Relaxed structures from a DFT study of Te on Se's site in free-standing monolayer 1T-PtSe2

They can include metastable forms and reference structures, such as a clean host or a free molecule. Learned potentials proposed many of the starting structures, and made any amorphous part.

A slab (Pt25Se49Te, charge +2, net moment 2 μB), relaxed in r2SCAN+rVV10:
75
Lattice="18.4222 0 0 -9.2111 15.9541 0 0 0 19" pbc="T T F"
Se 7.372 4.246 8.029
Se 11.055 4.247 8.028
Se 3.696 4.258 8.049
Se 14.732 4.258 8.049
Se 5.526 7.448 8.028
Se 9.214 7.443 8.008
Se 12.903 7.447 8.028
Se 7.367 10.636 8.028
Se 11.062 10.636 8.028
Se 1.828 1.072 8.138
Se 5.52 1.055 8.07
Se 9.214 1.052 8.052
Se 12.907 1.055 8.071
Se 16.6 1.072 8.139
Se 0.002 4.234 8.139
Se -1.829 7.44 8.07
Se 1.835 7.44 8.07
Se -3.673 10.639 8.052
Se 0.003 10.635 8.062
Se 3.679 10.639 8.052
Se -5.523 13.836 8.071
Se -1.838 13.824 8.062
Se 1.845 13.824 8.063
Se 5.529 13.836 8.071
Se 9.214 13.815 8.052
Pt 7.374 6.381 9.346
Pt 11.053 6.382 9.345
Pt 9.214 9.567 9.346
Pt 5.537 3.192 9.382
Pt 9.214 3.188 9.365
Pt 12.889 3.193 9.382
Pt -3.689 6.387 9.382
Pt 0.003 6.386 9.424
Pt 3.695 6.387 9.381
Pt -5.523 9.571 9.365
Pt -1.838 9.574 9.392
Pt 1.845 9.573 9.392
Pt 5.529 9.571 9.365
Pt -7.364 12.752 9.383
Pt -3.679 12.761 9.392
Pt 0.003 12.762 9.393
Pt 3.685 12.761 9.392
Pt 7.369 12.752 9.383
Pt -5.521 15.95 9.426
Pt -1.838 15.95 9.391
Pt 1.843 15.95 9.392
Pt 5.525 15.95 9.426
Pt 1.874 3.207 9.463
Pt 16.553 3.207 9.463
Pt 9.214 15.919 9.464
Se 7.38 2.131 10.709
Se 11.047 2.131 10.709
Se 5.544 5.325 10.699
Se 9.214 5.323 10.681
Se 12.883 5.326 10.699
Se -3.69 8.513 10.71
Se 0.003 8.523 10.732
Se 3.696 8.513 10.71
Se 7.377 8.504 10.681
Se 11.051 8.504 10.681
Se -5.523 11.688 10.71
Se -1.84 11.699 10.721
Se 1.845 11.698 10.721
Se 5.529 11.687 10.71
Se 9.214 11.68 10.7
Se -3.669 14.882 10.731
Se 0.002 14.89 10.72
Se 3.674 14.881 10.732
Se 3.73 2.128 10.758
Se 14.695 2.128 10.758
Se -1.863 5.355 10.757
Se 1.869 5.354 10.757
Se -7.346 14.849 10.758
Se 7.351 14.849 10.758
Te 0.003 2.125 10.992

A slab (Pt25Se49Te, charge +1, net moment 1 μB), relaxed in r2SCAN+rVV10:
75
Lattice="18.4222 0 0 -9.2111 15.9541 0 0 0 19" pbc="T T F"
Se 7.368 4.243 8.042
Se 11.052 4.246 8.04
Se 14.727 4.264 8.047
Se 5.531 7.446 8.03
Se 9.214 7.438 8.022
Se 12.895 7.449 8.035
Se 3.681 10.643 8.049
Se 7.369 10.635 8.03
Se 11.058 10.64 8.036
Se 1.818 1.08 8.149
Se 5.51 1.06 8.081
Se 9.208 1.056 8.058
Se 12.905 1.06 8.071
Se 16.598 1.076 8.138
Se 0.001 4.246 8.13
Se 3.693 4.263 8.054
Se -1.836 7.448 8.064
Se 1.837 7.449 8.063
Se -3.683 10.645 8.053
Se -0.002 10.644 8.059
Se -5.532 13.844 8.08
Se -1.846 13.831 8.065
Se 1.841 13.83 8.061
Se 5.527 13.838 8.069
Se 9.21 13.822 8.059
Pt 3.681 -0.001 9.433
Pt 7.367 -0.001 9.394
Pt 11.054 -0.001 9.389
Pt 5.53 3.193 9.391
Pt 9.212 3.186 9.375
Pt 12.894 3.192 9.384
Pt 16.557 3.211 9.449
Pt -3.688 6.389 9.379
Pt 0.003 6.394 9.41
Pt 3.696 6.394 9.377
Pt 7.375 6.376 9.355
Pt 11.055 6.376 9.358
Pt -5.526 9.571 9.368
Pt -1.842 9.579 9.385
Pt 1.844 9.58 9.383
Pt 5.531 9.569 9.36
Pt 9.215 9.562 9.35
Pt 7.366 12.746 9.379
Pt -3.685 12.765 9.392
Pt -0.001 12.766 9.388
Pt 3.684 12.762 9.385
Pt 11.055 12.751 9.388
Pt 5.527 15.949 9.419
Pt 1.869 3.216 9.46
Pt 9.207 15.917 9.468
Se 7.377 2.129 10.714
Se 11.053 2.129 10.711
Se 14.708 2.124 10.75
Se 5.54 5.327 10.7
Se 9.215 5.317 10.69
Se 12.893 5.322 10.702
Se -1.856 5.354 10.743
Se 1.87 5.362 10.743
Se -3.688 8.512 10.705
Se 0.003 8.526 10.717
Se 3.696 8.517 10.7
Se 7.376 8.499 10.68
Se 11.053 8.5 10.685
Se -5.524 11.685 10.71
Se -1.841 11.699 10.713
Se 1.844 11.7 10.711
Se 5.526 11.682 10.701
Se 9.211 11.672 10.696
Se 7.348 14.836 10.749
Se -3.673 14.882 10.732
Se 0.002 14.891 10.715
Se 3.676 14.88 10.723
Se 3.721 2.13 10.76
Se -7.352 14.842 10.758
Te 0.003 2.123 10.978

A slab (Pt25Se49Te), relaxed in r2SCAN+rVV10:
75
Lattice="18.4222 0 0 -9.2111 15.9541 0 0 0 19" pbc="T T F"
Se 7.37 4.253 8.042
Se 11.051 4.254 8.042
Se 5.526 7.447 8.042
Se 9.211 7.446 8.033
Se 12.895 7.448 8.042
Se 7.366 10.636 8.042
Se 11.055 10.636 8.042
Se 1.825 1.074 8.147
Se 5.518 1.06 8.073
Se 9.21 1.061 8.053
Se 12.903 1.06 8.072
Se 16.597 1.074 8.147
Se 0 4.235 8.147
Se 3.694 4.26 8.058
Se 14.728 4.26 8.057
Se -1.835 7.441 8.072
Se 1.835 7.441 8.073
Se -3.682 10.638 8.053
Se -0.001 10.636 8.059
Se 3.681 10.638 8.053
Se -5.528 13.836 8.073
Se -1.843 13.827 8.059
Se 1.842 13.827 8.059
Se 5.527 13.837 8.073
Se 9.211 13.816 8.059
Pt 7.371 -0.001 9.384
Pt 11.051 -0.001 9.384
Pt 5.538 3.193 9.384
Pt 9.211 3.192 9.37
Pt 12.883 3.194 9.384
Pt 0 6.388 9.42
Pt 3.692 6.391 9.385
Pt 7.371 6.383 9.362
Pt 11.05 6.384 9.362
Pt 14.729 6.391 9.384
Pt -5.528 9.572 9.37
Pt -1.843 9.575 9.384
Pt 1.842 9.576 9.385
Pt 5.527 9.572 9.37
Pt 9.21 9.57 9.362
Pt -3.683 12.762 9.385
Pt -0.001 12.764 9.383
Pt 3.682 12.762 9.385
Pt 7.364 12.752 9.385
Pt 11.057 12.752 9.385
Pt -5.522 15.952 9.42
Pt 5.521 15.952 9.42
Pt 1.874 3.211 9.46
Pt 16.547 3.21 9.459
Pt 9.21 15.918 9.46
Se 3.731 2.131 10.745
Se 7.379 2.129 10.705
Se 11.043 2.129 10.705
Se 14.69 2.131 10.745
Se 5.539 5.326 10.699
Se 9.211 5.321 10.689
Se 12.882 5.326 10.699
Se -1.869 5.358 10.745
Se 1.868 5.358 10.745
Se -3.692 8.518 10.705
Se -0.001 8.526 10.719
Se 3.691 8.518 10.706
Se 7.371 8.508 10.689
Se 11.05 8.508 10.689
Se -5.523 11.69 10.706
Se -1.842 11.7 10.707
Se 1.841 11.701 10.707
Se 5.522 11.69 10.706
Se 9.21 11.685 10.699
Se -7.349 14.849 10.745
Se 7.348 14.849 10.745
Se -3.67 14.883 10.719
Se 0 14.89 10.707
Se 3.669 14.882 10.719
Te -0.001 2.128 10.967

A slab (Pt25Se49Te), relaxed in HSE06:
75
Lattice="18.4601 0 0 -9.23 15.9869 0 0 0 19" pbc="T T F"
Se 5.53 1.062 8.097
Se 9.23 1.063 8.078
Se 12.93 1.062 8.097
Se 3.704 4.27 8.081
Se 7.386 4.262 8.067
Se 11.074 4.262 8.067
Se 14.756 4.27 8.081
Se -1.839 7.456 8.097
Se 1.839 7.456 8.097
Se 5.538 7.463 8.067
Se 9.23 7.461 8.058
Se 12.922 7.463 8.067
Se -3.689 10.66 8.078
Se 0 10.658 8.083
Se 3.689 10.66 8.078
Se 7.382 10.657 8.067
Se 11.078 10.657 8.067
Se 9.23 13.841 8.081
Se -5.539 13.864 8.097
Se -1.846 13.856 8.083
Se 1.846 13.856 8.083
Se 5.539 13.864 8.097
Se 1.829 1.075 8.168
Se 16.631 1.075 8.168
Se 0 4.244 8.168
Pt 7.386 -0.001 9.387
Pt 11.074 -0.001 9.387
Pt 5.55 3.2 9.387
Pt 9.23 3.199 9.373
Pt 12.91 3.2 9.387
Pt 0 6.401 9.421
Pt 3.7 6.404 9.387
Pt 7.387 6.396 9.365
Pt 11.073 6.396 9.365
Pt 14.76 6.404 9.387
Pt -5.539 9.592 9.373
Pt -1.846 9.595 9.387
Pt 1.846 9.595 9.387
Pt 5.539 9.592 9.373
Pt 9.23 9.589 9.365
Pt -3.69 12.788 9.387
Pt 0 12.79 9.385
Pt 3.69 12.788 9.387
Pt 7.38 12.778 9.386
Pt 11.08 12.778 9.387
Pt -5.533 15.984 9.421
Pt 5.533 15.984 9.421
Pt 1.88 3.217 9.457
Pt 16.58 3.217 9.457
Pt 9.23 15.948 9.457
Se 3.737 2.135 10.724
Se 7.394 2.133 10.686
Se 11.066 2.133 10.686
Se 14.723 2.135 10.724
Se 5.551 5.336 10.68
Se 9.23 5.332 10.669
Se 12.909 5.336 10.68
Se -1.871 5.366 10.724
Se 1.871 5.366 10.724
Se -3.698 8.535 10.686
Se 0 8.543 10.699
Se 3.698 8.535 10.686
Se 7.387 8.525 10.669
Se 11.073 8.525 10.669
Se -5.534 11.715 10.686
Se -1.845 11.724 10.688
Se 1.845 11.724 10.688
Se 5.534 11.715 10.686
Se 9.23 11.709 10.68
Se -7.365 14.881 10.724
Se -3.678 14.913 10.699
Se 0 14.92 10.688
Se 3.678 14.913 10.699
Se 7.364 14.881 10.724
Te 0 2.131 10.942

A slab (Pt25Se49Te, charge -1, net moment 1 μB), relaxed in r2SCAN+rVV10:
75
Lattice="18.4222 0 0 -9.2111 15.9541 0 0 0 19" pbc="T T F"
Se 9.208 1.065 8.044
Se 3.695 4.257 8.043
Se 7.368 4.261 8.015
Se 11.057 4.258 8.03
Se 14.697 4.277 8.032
Se 9.205 7.45 8.003
Se 12.894 7.441 8.03
Se 5.524 7.451 8.026
Se -3.687 10.639 8.043
Se -0.004 10.637 8.036
Se 3.684 10.637 8.028
Se 7.363 10.637 8.026
Se 11.047 10.633 8.014
Se -1.846 13.83 8.045
Se 1.84 13.831 8.036
Se 9.214 13.818 8.043
Se 1.816 1.079 8.141
Se 5.52 1.061 8.064
Se 12.898 1.067 8.056
Se 16.601 1.069 8.133
Se 0.005 4.234 8.133
Se -1.844 7.442 8.055
Se 1.841 7.441 8.05
Se -5.528 13.834 8.064
Se 5.53 13.831 8.051
Pt 7.375 6.383 9.343
Pt 11.046 6.386 9.348
Pt 9.213 9.567 9.343
Pt 7.369 0 9.375
Pt 11.051 0 9.368
Pt 5.548 3.194 9.371
Pt 9.204 3.192 9.358
Pt 12.882 3.195 9.371
Pt 16.566 3.199 9.443
Pt 0.003 6.389 9.4
Pt 3.687 6.387 9.369
Pt 14.728 6.391 9.371
Pt -5.531 9.579 9.357
Pt -1.843 9.575 9.367
Pt 1.842 9.575 9.361
Pt 5.525 9.574 9.352
Pt 11.062 12.744 9.371
Pt -3.684 12.764 9.374
Pt 0 12.763 9.363
Pt 3.683 12.763 9.362
Pt 7.365 12.758 9.369
Pt 5.522 15.949 9.401
Pt -5.524 15.952 9.409
Pt 1.866 3.213 9.45
Pt 9.204 15.922 9.45
Se 3.731 2.129 10.732
Se 7.37 2.121 10.705
Se 11.052 2.123 10.696
Se 14.696 2.132 10.719
Se 5.542 5.325 10.68
Se 9.207 5.32 10.671
Se 12.888 5.323 10.687
Se -1.867 5.353 10.719
Se 1.866 5.354 10.734
Se -3.681 8.513 10.694
Se 0 8.526 10.698
Se 3.688 8.517 10.685
Se 7.373 8.507 10.669
Se 11.05 8.512 10.67
Se -5.52 11.702 10.704
Se -1.837 11.699 10.691
Se 1.842 11.7 10.684
Se 5.521 11.693 10.686
Se 9.213 11.683 10.68
Se -7.347 14.85 10.733
Se -3.674 14.885 10.712
Se 0.003 14.886 10.692
Se 3.67 14.882 10.698
Se 7.35 14.853 10.735
Te 0.03 2.108 10.997

A slab (Pt25Se49Te, charge -2), relaxed in r2SCAN+rVV10:
75
Lattice="18.4222 0 0 -9.2111 15.9541 0 0 0 19" pbc="T T F"
Se 7.363 4.264 8.011
Se 11.053 4.256 8.035
Se 14.687 4.282 8.026
Se 12.895 7.444 8.035
Se 5.516 7.453 8.047
Se 9.2 7.452 7.998
Se -0.013 10.643 8.045
Se 3.686 10.636 8.033
Se 7.357 10.641 8.045
Se 11.043 10.635 8.006
Se 1.83 13.836 8.045
Se 5.519 1.063 8.058
Se 9.212 1.062 8.056
Se 12.885 1.074 8.055
Se 16.604 1.067 8.126
Se 0.008 4.233 8.126
Se 3.685 4.265 8.067
Se -1.856 7.449 8.054
Se 1.843 7.439 8.055
Se -3.683 10.636 8.053
Se -5.53 13.835 8.055
Se -1.842 13.828 8.062
Se 5.533 13.831 8.053
Se 9.201 13.823 8.062
Se 1.808 1.084 8.155
Pt 7.383 6.379 9.347
Pt 9.221 9.562 9.345
Pt 7.368 -0.001 9.385
Pt 11.051 0.001 9.377
Pt 5.556 3.189 9.374
Pt 9.206 3.192 9.364
Pt 12.879 3.197 9.373
Pt 16.569 3.198 9.437
Pt 0.011 6.383 9.402
Pt 3.682 6.393 9.388
Pt 11.047 6.386 9.352
Pt 14.725 6.391 9.372
Pt -1.844 9.574 9.376
Pt 1.851 9.571 9.37
Pt 5.519 9.577 9.37
Pt 12.891 9.577 9.361
Pt -7.352 12.739 9.37
Pt -3.685 12.765 9.383
Pt 0.001 12.764 9.376
Pt 3.691 12.757 9.369
Pt 7.358 12.76 9.384
Pt -5.511 15.944 9.408
Pt 5.531 15.944 9.401
Pt 1.857 3.216 9.464
Pt 9.198 15.926 9.46
Se 3.749 2.12 10.731
Se 7.376 2.125 10.709
Se 11.065 2.12 10.71
Se 14.701 2.131 10.712
Se -1.864 5.349 10.712
Se 5.56 5.315 10.687
Se 9.209 5.32 10.677
Se 12.898 5.317 10.699
Se -3.673 8.503 10.706
Se 0.004 8.523 10.697
Se 3.691 8.516 10.711
Se 7.391 8.497 10.676
Se 11.05 8.511 10.676
Se -5.521 11.694 10.706
Se -1.824 11.689 10.709
Se 1.847 11.698 10.689
Se 5.526 11.693 10.71
Se 9.231 11.672 10.684
Se -7.331 14.837 10.729
Se -3.672 14.883 10.725
Se 0.019 14.88 10.711
Se 3.677 14.88 10.698
Se 1.869 5.35 10.756
Se 7.355 14.852 10.755
Te 0.012 2.116 11.002

A slab (Pt25Se49Te), relaxed in rev-vdW-DF2:
75
Lattice="18.5935 0 0 -9.2967 16.1024 0 0 0 19" pbc="T T F"
Se 7.439 4.292 8.04
Se 11.154 4.293 8.04
Se 5.578 7.516 8.041
Se 9.297 7.514 8.031
Se 13.016 7.517 8.04
Se 7.435 10.735 8.04
Se 11.158 10.735 8.04
Se 1.842 1.084 8.146
Se 5.57 1.069 8.071
Se 9.297 1.07 8.051
Se 13.024 1.069 8.071
Se 16.751 1.083 8.146
Se 0 4.274 8.146
Se 3.729 4.3 8.056
Se 14.865 4.3 8.056
Se -1.852 7.509 8.071
Se 1.852 7.509 8.071
Se -3.716 10.737 8.051
Se 0 10.735 8.057
Se 3.716 10.737 8.052
Se 9.297 13.945 8.057
Se -5.579 13.965 8.072
Se -1.86 13.955 8.057
Se 1.86 13.955 8.057
Se 5.579 13.965 8.071
Pt 7.44 -0.001 9.384
Pt 11.154 -0.001 9.384
Pt 5.59 3.223 9.384
Pt 9.297 3.222 9.369
Pt 13.003 3.223 9.384
Pt 0 6.447 9.42
Pt 7.44 6.442 9.362
Pt 11.153 6.442 9.362
Pt 3.727 6.45 9.385
Pt 14.867 6.45 9.384
Pt -5.579 9.661 9.37
Pt -1.859 9.664 9.384
Pt 1.859 9.664 9.385
Pt 5.579 9.661 9.37
Pt 9.297 9.658 9.362
Pt -3.717 12.881 9.385
Pt 0 12.882 9.383
Pt 3.717 12.881 9.385
Pt 7.433 12.871 9.385
Pt 11.16 12.871 9.385
Pt -5.573 16.1 9.42
Pt 5.573 16.1 9.42
Pt 1.892 3.24 9.46
Pt 16.702 3.239 9.459
Pt 9.297 16.066 9.46
Se 7.448 2.148 10.707
Se 11.146 2.149 10.707
Se 3.765 2.151 10.747
Se 14.828 2.15 10.746
Se -1.885 5.407 10.746
Se 1.886 5.407 10.747
Se 5.591 5.375 10.701
Se 9.297 5.37 10.69
Se 13.003 5.375 10.7
Se -3.725 8.596 10.707
Se 0 8.605 10.72
Se 3.725 8.597 10.707
Se 7.44 8.586 10.69
Se 11.153 8.586 10.69
Se -5.574 11.799 10.707
Se -1.859 11.809 10.709
Se 1.859 11.809 10.709
Se 5.574 11.799 10.707
Se 9.297 11.793 10.701
Se -7.417 14.987 10.747
Se -3.704 15.021 10.721
Se 0 15.028 10.709
Se 3.704 15.02 10.72
Se 7.417 14.987 10.747
Te 0 2.148 10.969
